Relaxed crystal structures

NaPbAs (P63mc), relaxed in r2SCAN:
{"group": "P6_3mc", "cell": {"a": 4.226, "c": 11.147}, "sites": [["Na", "2b", "1/3", "2/3", 0], ["Pb", "2a", 0, 0, 0.2233], ["As", "2b", "1/3", "2/3", 0.3497]]}

Na2Pb3 (P4132), relaxed in r2SCAN:
{"group": "P4_132", "cell": {"a": 8.309}, "sites": [["Na", "8c", 0.0508, 0.0508, 0.0508], ["Pb", "12d", 0.125, 0.1935, 0.4435]]}

Na3Pb5 (I4122), relaxed in r2SCAN:
{"group": "I4_122", "cell": {"a": 6.91, "c": 19.267}, "sites": [["Na", "4a", 0, 0, 0], ["Na", "8f", 0.2522, 0.25, 0.125], ["Pb", "4b", 0, 0, 0.5], ["Pb", "8c", 0, 0, 0.2513], ["Pb", "8f", 0.7463, 0.25, 0.125]]}

Na2Tl2Pb (P41212), relaxed in r2SCAN:
{"group": "P4_12_12", "cell": {"a": 8.411, "c": 8.457}, "sites": [["Na", "8b", 0.7636, 0.5254, 0.8966], ["Tl", "8b", 0.8899, 0.6676, 0.287], ["Pb", "4a", 0.9019, 0.9019, 0]]}

Na2Pb3 (P4132), no spin, relaxed in r2SCAN:
{"group": "P4_132", "cell": {"a": 8.308}, "sites": [["Na", "8c", 0.0506, 0.0506, 0.0506], ["Pb", "12d", 0.125, 0.1932, 0.4432]]}

Na2MgPb (P63/mmc), relaxed in r2SCAN:
{"group": "P6_3/mmc", "cell": {"a": 5.095, "c": 10.127}, "sites": [["Na", "4f", "1/3", "2/3", 0.5802], ["Mg", "2b", 0, 0, 0.25], ["Pb", "2c", "1/3", "2/3", 0.25]]}

Na3Tl4Pb (I-42d), relaxed in r2SCAN:
{"group": "I-42d", "cell": {"a": 7.193, "c": 17.308}, "sites": [["Na", "4a", 0, 0, 0], ["Na", "8d", 0.2608, 0.25, 0.125], ["Pb", "4b", 0, 0, 0.5], ["Tl", "8c", 0, 0, 0.2503], ["Tl", "8d", 0.7587, 0.25, 0.125]]}

Na3TlPb4 (I4122), relaxed in r2SCAN:
{"group": "I4_122", "cell": {"a": 6.93, "c": 19.007}, "sites": [["Na", "4a", 0, 0, 0], ["Na", "8f", 0.2532, 0.25, 0.125], ["Tl", "4b", 0, 0, 0.5], ["Pb", "8c", 0, 0, 0.2516], ["Pb", "8f", 0.7436, 0.25, 0.125]]}

Na3Pb5 (I-42d), no spin, relaxed in r2SCAN:
{"group": "I-42d", "cell": {"a": 6.924, "c": 19.276}, "sites": [["Na", "4a", 0, 0, 0], ["Na", "8d", 0.2508, 0.25, 0.125], ["Pb", "4b", 0, 0, 0.5], ["Pb", "8c", 0, 0, 0.2548], ["Pb", "8d", 0.7512, 0.25, 0.125]]}

Na3Pb3Bi2 (I4122), no spin, relaxed in r2SCAN:
{"group": "I4_122", "cell": {"a": 6.929, "c": 19.511}, "sites": [["Na", "4a", 0, 0, 0], ["Na", "8f", 0.2533, 0.25, 0.125], ["Pb", "4b", 0, 0, 0.5], ["Bi", "8c", 0, 0, 0.249], ["Pb", "8f", 0.7421, 0.25, 0.125]]}

Na3Pb4Sn (I4122), no spin, relaxed in r2SCAN:
{"group": "I4_122", "cell": {"a": 6.849, "c": 19.244}, "sites": [["Na", "4a", 0, 0, 0], ["Na", "8f", 0.253, 0.25, 0.125], ["Sn", "4b", 0, 0, 0.5], ["Pb", "8c", 0, 0, 0.251], ["Pb", "8f", 0.7418, 0.25, 0.125]]}
